Relaxed surfaces of TaC (Fm-3m)

Miller indices refer to the conventional cell with roughly a = 4.5 Å. A slab's termination, or an adsorbate's site, needn't be the most stable one. Unless it was free, the lattice is the bulk crystal's, which may come from another functional.

A (100) slab (4 C and 4 Ta atoms), relaxed in r2SCAN:
8
Lattice="3.1552 0 0 0 3.1552 0 0 0 21.5932" pbc="T T F"
C 1.578 1.578 7.399
Ta 0 0 7.591
C 0 0 9.627
Ta 1.578 1.578 9.763
Ta 0 0 11.83
C 1.578 1.578 11.966
Ta 1.578 1.578 14.002
C 0 0 14.194

A (100) slab with H added as an adsorbate (16 C, 1 H and 16 Ta atoms), relaxed in r2SCAN with the first 16 atoms held:
33
Lattice="6.3104 0 0 0 6.3104 0 0 0 21.5932" pbc="T T F"
C 1.578 1.578 6.149
C 4.733 1.578 6.149
C 1.578 4.733 6.149
C 4.733 4.733 6.149
Ta 0 0 6.341
Ta 3.155 0 6.341
Ta 0 3.155 6.341
Ta 3.155 3.155 6.341
C 0 0 8.377
C 3.155 0 8.377
C 0 3.155 8.377
C 3.155 3.155 8.377
Ta 1.578 1.578 8.513
Ta 4.733 1.578 8.513
Ta 1.578 4.733 8.513
Ta 4.733 4.733 8.513
Ta 0.053 0.053 10.602
Ta 3.102 0.053 10.602
Ta 0.053 3.102 10.602
Ta 3.102 3.102 10.602
C 1.578 1.578 10.718
C 4.733 1.578 10.722
C 1.578 4.733 10.722
C 4.733 4.733 10.701
Ta 4.733 4.733 12.717
Ta 4.733 1.578 12.77
Ta 1.578 4.733 12.77
C 3.163 3.163 12.928
C 6.302 3.163 12.928
C 3.163 6.302 12.928
C 6.302 6.302 12.928
Ta 1.578 1.578 12.973
H 1.578 1.578 14.777

A (100) slab with H added as an adsorbate (16 C, 1 H and 16 Ta atoms), relaxed in r2SCAN with the first 16 atoms held:
33
Lattice="6.3104 0 0 0 6.3104 0 0 0 21.5932" pbc="T T F"
C 1.578 1.578 6.149
C 4.733 1.578 6.149
C 1.578 4.733 6.149
C 4.733 4.733 6.149
Ta 0 0 6.341
Ta 3.155 0 6.341
Ta 0 3.155 6.341
Ta 3.155 3.155 6.341
C 0 0 8.377
C 3.155 0 8.377
C 0 3.155 8.377
C 3.155 3.155 8.377
Ta 1.578 1.578 8.513
Ta 4.733 1.578 8.513
Ta 1.578 4.733 8.513
Ta 4.733 4.733 8.513
Ta 0 0 10.518
Ta 3.156 0 10.581
Ta 0.001 3.155 10.581
Ta 3.156 3.155 10.609
C 1.573 1.572 10.724
C 4.739 1.572 10.724
C 1.572 4.738 10.724
C 4.739 4.738 10.724
Ta 1.609 1.608 12.752
Ta 4.699 1.608 12.752
Ta 1.607 4.7 12.752
Ta 4.701 4.7 12.752
C 6.309 3.153 12.944
C 3.154 6.308 12.944
C 3.154 3.155 12.983
C 6.309 -0.001 13.209
H 6.309 0 14.328
